Relaxed structures: P6/mmm ScB2(11-20) on I41/amd TiO2(112)

3 cells of ScB2(11-20) on 2 of TiO2(112), with [1-100] along [11-1]; the film is strained by +1.1% and +0.3% in the plane and −0.1% along its normal. The learned potential PET-MAD placed the film on the substrate, for up to three pairs of terminations. DFT then relaxed up to 6 Å on each side of the interface, with the rest of the substrate held and the rest of the film rigid, and the same atoms of each slab alone.

The interface (48 B, 64 O, 24 Sc and 32 Ti atoms), relaxed in r2SCAN+rVV10:
168
Lattice="0 5.4594 0 -10.7065 0 0 0 0 44.8" pbc="T T F"
O -5.431 2.22 7.253
O -0.078 2.22 7.253
O -6.616 4.95 7.255
O -1.263 4.95 7.255
Ti -6.478 1.005 8.24
Ti -1.125 1.005 8.24
Ti -5.57 3.733 8.24
Ti -0.217 3.733 8.24
O -10.64 0.151 9.234
O -5.286 0.151 9.234
O -6.759 2.88 9.235
O -1.406 2.88 9.235
O -8.027 0.786 9.495
O -2.674 0.786 9.495
O -9.373 3.515 9.497
O -4.019 3.515 9.497
Ti -8.112 2.453 10.522
Ti -2.759 2.453 10.522
Ti -9.287 5.182 10.519
Ti -3.934 5.182 10.519
O -9.381 1.464 11.488
O -4.028 1.464 11.488
O -8.019 4.193 11.489
O -2.665 4.193 11.489
O -6.716 2.121 11.872
O -1.363 2.121 11.872
O -10.683 4.851 11.871
O -5.33 4.851 11.871
Ti -5.353 1.102 12.834
Ti 0 1.102 12.834
Ti -6.692 3.832 12.834
Ti -1.338 3.832 12.834
O -6.692 0.102 13.807
O -1.338 0.102 13.807
O -5.353 2.831 13.807
O 0 2.831 13.807
O -9.368 0.79 14.194
O -4.015 0.79 14.194
O -8.03 3.52 14.194
O -2.677 3.52 14.194
Ti -9.368 2.519 15.167
Ti -4.015 2.519 15.167
Ti -8.03 5.249 15.167
Ti -2.677 5.249 15.167
O -8.03 1.519 16.14
O -2.677 1.519 16.14
O -9.368 4.249 16.14
O -4.015 4.249 16.14
O -5.353 2.208 16.527
O 0 2.208 16.527
O -6.692 4.937 16.527
O -1.338 4.937 16.527
Ti -6.692 1.207 17.5
Ti -1.338 1.207 17.5
Ti -5.353 3.937 17.5
Ti 0 3.937 17.5
O -5.353 0.207 18.472
O 0 0.207 18.472
O -6.692 2.937 18.472
O -1.338 2.937 18.472
O -8.03 0.895 18.86
O -2.677 0.895 18.86
O -9.368 3.625 18.86
O -4.015 3.625 18.86
Ti -8.03 2.625 19.832
Ti -2.677 2.625 19.832
Ti -9.368 5.354 19.832
Ti -4.015 5.354 19.832
O -9.397 1.625 20.807
O -4.012 1.616 20.822
O -8.05 4.349 20.843
O -2.697 4.342 20.867
O -6.693 2.282 21.209
O -5.338 5.022 21.192
O -0.054 5.028 21.225
O -1.393 2.296 21.275
Ti -0.046 1.278 22.108
Ti -6.659 4.037 22.079
Ti -5.322 1.275 22.171
Ti -1.398 4.054 22.24
O -6.547 0.269 23.236
O -5.436 2.969 23.168
O -0.067 2.988 23.235
O -1.159 0.258 23.352
O -9.275 0.925 23.433
O -7.869 3.75 23.55
O -3.885 1.028 23.564
O -2.727 3.898 23.664
Ti -9.226 2.646 24.209
Ti -4.05 2.716 24.306
Ti -8.01 0.007 24.442
Ti -2.473 0.141 24.692
O -7.786 1.834 25.365
O -9.353 4.279 25.402
O -1.986 2.031 25.459
O -4.723 4.257 25.476
Sc -6.592 3.19 26.393
B -8.74 1.398 26.463
Sc -0.074 3.258 26.486
B -4.921 1.377 26.637
B -8.704 4.989 26.562
B -4.974 5.126 26.625
B -1.675 1.301 26.688
B -1.687 5.058 26.709
Sc -3.285 3.238 26.754
Sc -6.883 0.458 28.035
B -8.662 2.311 28.036
Sc -10.457 0.494 28.089
B -5.088 2.294 28.139
B -8.692 4.103 28.075
B -1.549 2.268 28.186
B -5.096 4.144 28.162
B -1.548 4.134 28.195
Sc -3.337 0.468 28.276
B -8.665 1.387 29.634
B -8.672 5.025 29.644
B -5.127 1.393 29.714
B -1.514 1.38 29.726
Sc -10.443 3.207 29.663
Sc -6.897 3.202 29.653
Sc -3.331 3.21 29.75
B -5.133 5.035 29.72
B -1.523 5.023 29.746
B -8.672 2.303 31.23
B -8.668 4.115 31.236
Sc -10.437 0.479 31.261
Sc -6.908 0.482 31.253
Sc -3.325 0.485 31.282
B -5.122 2.306 31.268
B -1.517 2.303 31.274
B -5.13 4.119 31.269
B -1.522 4.115 31.278
B -8.675 1.388 32.828
B -5.106 1.388 32.828
B -1.537 1.388 32.828
Sc -10.459 3.208 32.828
Sc -6.89 3.208 32.828
Sc -3.321 3.208 32.828
B -8.675 5.027 32.828
B -5.106 5.027 32.828
B -1.537 5.027 32.828
Sc -10.458 0.48 34.393
Sc -6.889 0.48 34.393
Sc -3.32 0.48 34.393
B -8.674 2.295 34.376
B -5.105 2.295 34.376
B -1.536 2.295 34.376
B -8.675 4.119 34.377
B -5.106 4.119 34.377
B -1.537 4.119 34.377
Sc -10.458 3.208 35.899
Sc -6.889 3.208 35.899
Sc -3.321 3.208 35.899
B -8.674 1.359 35.968
B -5.105 1.359 35.968
B -1.536 1.359 35.968
B -8.676 5.053 35.966
B -5.107 5.053 35.966
B -1.538 5.053 35.966
B -8.673 2.4 37.33
B -5.104 2.4 37.33
B -1.535 2.4 37.33
B -8.674 4.016 37.332
B -5.105 4.016 37.332
B -1.536 4.016 37.332
Sc -10.456 0.477 37.559
Sc -6.887 0.477 37.559
Sc -3.318 0.477 37.559

The strained slab of P6/mmm ScB2(11-20) alone (48 B and 24 Sc atoms), relaxed in r2SCAN+rVV10:
72
Lattice="0 5.4594 0 -10.7065 0 0 0 0 25.6" pbc="T T F"
Sc -10.13 3.189 7.213
Sc -6.561 3.189 7.213
Sc -2.993 3.189 7.213
B -8.346 1.273 7.477
B -4.777 1.273 7.477
B -1.208 1.273 7.477
B -8.346 5.106 7.477
B -4.777 5.106 7.477
B -1.208 5.106 7.477
Sc -10.13 0.46 8.903
Sc -6.562 0.46 8.903
Sc -2.993 0.46 8.903
B -8.346 2.305 8.864
B -4.777 2.305 8.864
B -1.208 2.305 8.864
B -8.346 4.075 8.864
B -4.777 4.075 8.864
B -1.208 4.075 8.864
Sc -10.13 3.189 10.429
Sc -6.562 3.189 10.429
Sc -2.993 3.189 10.429
B -8.346 1.369 10.457
B -4.777 1.369 10.458
B -1.208 1.369 10.457
B -8.346 5.009 10.458
B -4.777 5.009 10.458
B -1.208 5.009 10.458
Sc -10.131 0.46 12.011
Sc -6.562 0.46 12.011
Sc -2.993 0.46 12.011
B -8.346 2.288 12.015
B -4.777 2.288 12.015
B -1.208 2.288 12.015
B -8.346 4.091 12.015
B -4.777 4.091 12.015
B -1.208 4.091 12.015
B -8.346 1.37 13.579
B -4.777 1.37 13.579
B -1.209 1.37 13.579
Sc -10.131 3.189 13.579
Sc -6.562 3.189 13.579
Sc -2.993 3.189 13.579
B -8.346 5.009 13.579
B -4.777 5.009 13.579
B -1.209 5.009 13.579
Sc -10.13 0.461 15.144
Sc -6.561 0.461 15.144
Sc -2.992 0.461 15.144
B -8.346 2.276 15.127
B -4.777 2.276 15.127
B -1.208 2.276 15.127
B -8.346 4.101 15.128
B -4.777 4.101 15.128
B -1.209 4.101 15.128
B -8.346 1.341 16.719
B -4.777 1.341 16.719
B -1.208 1.341 16.719
Sc -10.13 3.19 16.65
Sc -6.561 3.19 16.65
Sc -2.992 3.19 16.65
B -8.347 5.035 16.717
B -4.778 5.035 16.717
B -1.209 5.035 16.717
B -8.344 2.382 18.081
B -4.776 2.382 18.081
B -1.207 2.382 18.081
B -8.346 3.997 18.083
B -4.777 3.997 18.083
B -1.208 3.997 18.083
Sc -10.127 0.459 18.31
Sc -6.559 0.459 18.31
Sc -2.99 0.459 18.31
